Relaxed crystal structures

SrInAlO4 (I4mm), relaxed in r2SCAN:
{"group": "I4mm", "cell": {"a": 3.661, "c": 12.297}, "sites": [["Sr", "2a", 0, 0, 0], ["In", "2a", 0, 0, 0.2885], ["Al", "2a", 0, 0, 0.6623], ["O", "2a", 0, 0, 0.4577], ["O", "2a", 0, 0, 0.8089], ["O", "4b", 0, 0.5, 0.1543]]}

SrInAlO4 (Pnma), relaxed in r2SCAN:
{"group": "Pbnm", "cell": {"a": 5.114, "b": 11.83, "c": 6.739}, "sites": [["In", "4a", 0, 0, 0], ["Sr", "4c", 0.9759, 0.275, 0.25], ["Al", "4c", 0.4175, 0.0769, 0.25], ["O", "4c", 0.7594, 0.0729, 0.25], ["O", "4c", 0.2588, 0.4435, 0.25], ["O", "8d", 0.2669, 0.1401, 0.0409]]}

SrInAlO4 (Pnma), relaxed in r2SCAN:
{"group": "Pnma", "cell": {"a": 9.471, "b": 3.094, "c": 11.151}, "sites": [["Sr", "4c", 0.754, 0.25, 0.6515], ["Al", "4c", 0.4303, 0.25, 0.0993], ["In", "4c", 0.4206, 0.25, 0.6146], ["O", "4c", 0.2337, 0.25, 0.1563], ["O", "4c", 0.1083, 0.25, 0.4852], ["O", "4c", 0.517, 0.25, 0.7982], ["O", "4c", 0.4231, 0.25, 0.4217]]}

SrInAlO4 (P1), relaxed in r2SCAN:
{"group": "P1", "cell": {"a": 8.474, "b": 9.197, "c": 5.486, "alpha": 89.73, "beta": 93.88, "gamma": 89.99}, "sites": [["Sr", "1a", 0.491, 0, 0.252], ["Sr", "1a", 0.521, 0.4905, 0.7583], ["Sr", "1a", 0.0406, 0.9771, 0.2185], ["Sr", "1a", 0.9695, 0.4954, 0.8031], ["Al", "1a", 0.1959, 0.825, 0.7173], ["Al", "1a", 0.2062, 0.3322, 0.2834], ["Al", "1a", 0.7261, 0.6585, 0.2275], ["Al", "1a", 0.6728, 0.1644, 0.8204], ["In", "1a", 0.3266, 0.6648, 0.2043], ["In", "1a", 0.273, 0.1622, 0.7792], ["In", "1a", 0.786, 0.8335, 0.7496], ["In", "1a", 0.8123, 0.3114, 0.3027], ["O", "1a", 0.2633, 0.1593, 0.4066], ["O", "1a", 0.2834, 0.8299, 0.4358], ["O", "1a", 0.355, 0.4623, 0.3549], ["O", "1a", 0.2679, 0.9565, 0.9319], ["O", "1a", 0.143, 0.3, 0.975], ["O", "1a", 0.2128, 0.6526, 0.8605], ["O", "1a", 0.7327, 0.646, 0.5507], ["O", "1a", 0.735, 0.3103, 0.6455], ["O", "1a", 0.6429, 0.0038, 0.6534], ["O", "1a", 0.7396, 0.486, 0.0922], ["O", "1a", 0.8697, 0.767, 0.0953], ["O", "1a", 0.7881, 0.1243, 0.0973], ["O", "1a", 0.4924, 0.2258, 0.9243], ["O", "1a", 0.5464, 0.7326, 0.1004], ["O", "1a", 0.0042, 0.8926, 0.639], ["O", "1a", 0.0331, 0.3897, 0.4114]]}

SrInAlO4 (R-3), relaxed in r2SCAN:
{"group": "R-3", "cell": {"a": 5.225, "c": 27.279}, "sites": [["In", "6c", 0, 0, 0.1594], ["Sr", "6c", 0, 0, 0.2846], ["Al", "6c", 0, 0, 0.5652], ["O", "6c", 0, 0, 0.6289], ["O", "18f", 0.3357, 0.022, 0.5456]]}

SrInAlO4 (Pnma), relaxed in r2SCAN:
{"group": "Pnma", "cell": {"a": 9.538, "b": 7.1, "c": 5.479}, "sites": [["In", "4a", 0, 0, 0], ["Sr", "4c", 0.3466, 0.25, 0.9835], ["Al", "4c", 0.1774, 0.25, 0.4721], ["O", "8d", 0.1212, 0.0562, 0.3033], ["O", "4c", 0.3634, 0.25, 0.4453], ["O", "4c", 0.1094, 0.25, 0.7737]]}

SrInAlO4 (P212121), relaxed in r2SCAN:
{"group": "P2_12_12_1", "cell": {"a": 9.549, "b": 7.067, "c": 5.47}, "sites": [["In", "4a", 0.002, -0.009, 0.2524], ["Sr", "4a", 0.3479, 0.2396, 0.2337], ["Al", "4a", 0.1749, 0.2548, 0.7232], ["O", "4a", 0.141, 0.0616, 0.53], ["O", "4a", 0.0908, 0.4442, 0.5829], ["O", "4a", 0.3602, 0.2698, 0.6982], ["O", "4a", 0.1103, 0.2555, 0.0283]]}

SrInAlO4 (Pnma), relaxed in r2SCAN:
{"group": "Pnma", "cell": {"a": 11.656, "b": 3.321, "c": 9.128}, "sites": [["Sr", "4c", 0.6523, 0.25, 0.7705], ["In", "4c", 0.6069, 0.25, 0.4168], ["Al", "4c", 0.4124, 0.25, 0.924], ["O", "4c", 0.4199, 0.25, 0.4185], ["O", "4c", 0.7879, 0.25, 0.466], ["O", "4c", 0.3637, 0.25, 0.7331], ["O", "4c", 0.4847, 0.75, 0.9032]]}

SrInAlO4 (P4122), relaxed in r2SCAN:
{"group": "P4_122", "cell": {"a": 6.374, "c": 8.955}, "sites": [["Sr", "4a", 0, 0.2473, 0], ["In", "4b", 0.5, 0.2452, 0], ["Al", "4c", 0.2636, 0.2636, 0.375], ["O", "8d", 0.0181, 0.2752, 0.2747], ["O", "8d", 0.4896, 0.2747, 0.2443]]}

MgInAlO4 (P4122), relaxed in r2SCAN:
{"group": "P4_122", "cell": {"a": 5.989, "c": 8.459}, "sites": [["Mg", "4a", 0, 0.2339, 0], ["In", "4b", 0.5, 0.2348, 0], ["Al", "4c", 0.249, 0.249, 0.375], ["O", "8d", 0.0095, 0.2423, 0.2461], ["O", "8d", 0.5036, 0.244, 0.2563]]}

MgInAlO4 (Pnma), relaxed in r2SCAN:
{"group": "Pbnm", "cell": {"a": 5.007, "b": 10.304, "c": 6.269}, "sites": [["In", "4a", 0, 0, 0], ["Mg", "4c", 0.9844, 0.2794, 0.25], ["Al", "4c", 0.4334, 0.1027, 0.25], ["O", "4c", 0.7813, 0.0979, 0.25], ["O", "4c", 0.219, 0.4422, 0.25], ["O", "8d", 0.2675, 0.1661, 0.0233]]}

SrInAlO4 (P21/m), relaxed in r2SCAN:
{"group": "P2_1/m", "cell": {"a": 5.104, "b": 6.754, "c": 6.395, "beta": 69.19}, "sites": [["In", "2a", 0, 0, 0], ["Sr", "2e", 0.7686, 0.25, 0.5426], ["Al", "2e", 0.3708, 0.25, 0.1293], ["O", "2e", 0.7046, 0.25, 0.1489], ["O", "2e", 0.3011, 0.25, 0.8686], ["O", "4f", 0.1681, 0.0415, 0.2579]]}

SrInAlO4 (Pna21), relaxed in r2SCAN:
{"group": "Pna2_1", "cell": {"a": 8.359, "b": 8.85, "c": 5.631}, "sites": [["Sr", "4a", -0.0055, 0.3275, 0.5], ["Al", "4a", 0.2195, 0.0645, 0.0802], ["In", "4a", 0.1792, 0.9348, 0.5959], ["O", "4a", 0.2331, 0.2357, 0.2388], ["O", "4a", 0.3117, 0.9414, 0.2832], ["O", "4a", 0.33, 0.064, 0.8141], ["O", "4a", 0.0378, -0.0171, 0.9721]]}

SrInAlO4 (Cmcm), relaxed in r2SCAN:
{"group": "Cmcm", "cell": {"a": 5.683, "b": 9.263, "c": 7.09}, "sites": [["In", "4a", 0, 0, 0], ["Sr", "4c", 0, 0.682, 0.25], ["Al", "4c", 0, 0.3347, 0.25], ["O", "8f", 0, 0.2174, 0.0595], ["O", "8g", 0.2493, 0.4519, 0.25]]}

SrInAlO4 (Pnma), relaxed in r2SCAN+rVV10:
{"group": "Pbnm", "cell": {"a": 5.103, "b": 11.77, "c": 6.723}, "sites": [["In", "4a", 0, 0, 0], ["Sr", "4c", 0.9752, 0.2748, 0.25], ["Al", "4c", 0.4181, 0.077, 0.25], ["O", "4c", 0.7602, 0.0729, 0.25], ["O", "4c", 0.2585, 0.4431, 0.25], ["O", "8d", 0.2673, 0.1405, 0.0406]]}

SrInAlO4 (P212121), relaxed in r2SCAN+rVV10:
{"group": "P2_12_12_1", "cell": {"a": 9.52, "b": 7.03, "c": 5.454}, "sites": [["In", "4a", 0.0038, -0.0098, 0.2513], ["Sr", "4a", 0.3478, 0.2407, 0.2353], ["Al", "4a", 0.1745, 0.2541, 0.725], ["O", "4a", 0.1441, 0.0606, 0.5285], ["O", "4a", 0.0867, 0.4426, 0.587], ["O", "4a", 0.3598, 0.2732, 0.6996], ["O", "4a", 0.11, 0.2547, 0.0309]]}

SrInAlO4 (C2/c), relaxed in r2SCAN:
{"group": "C2/c", "cell": {"a": 14.792, "b": 10.078, "c": 5.675, "beta": 108.36}, "sites": [["Sr", "8f", 0.1235, 0.2145, 0.0696], ["In", "8f", 0.0936, 0.4092, 0.5136], ["Al", "8f", 0.2033, 0.0807, 0.6558], ["O", "4e", 0, 0.2831, 0.25], ["O", "4e", 0, 0.579, 0.25], ["O", "8f", 0.1561, 0.0112, 0.357], ["O", "8f", 0.172, 0.4381, 0.2493], ["O", "8f", 0.1834, 0.2487, 0.6999]]}
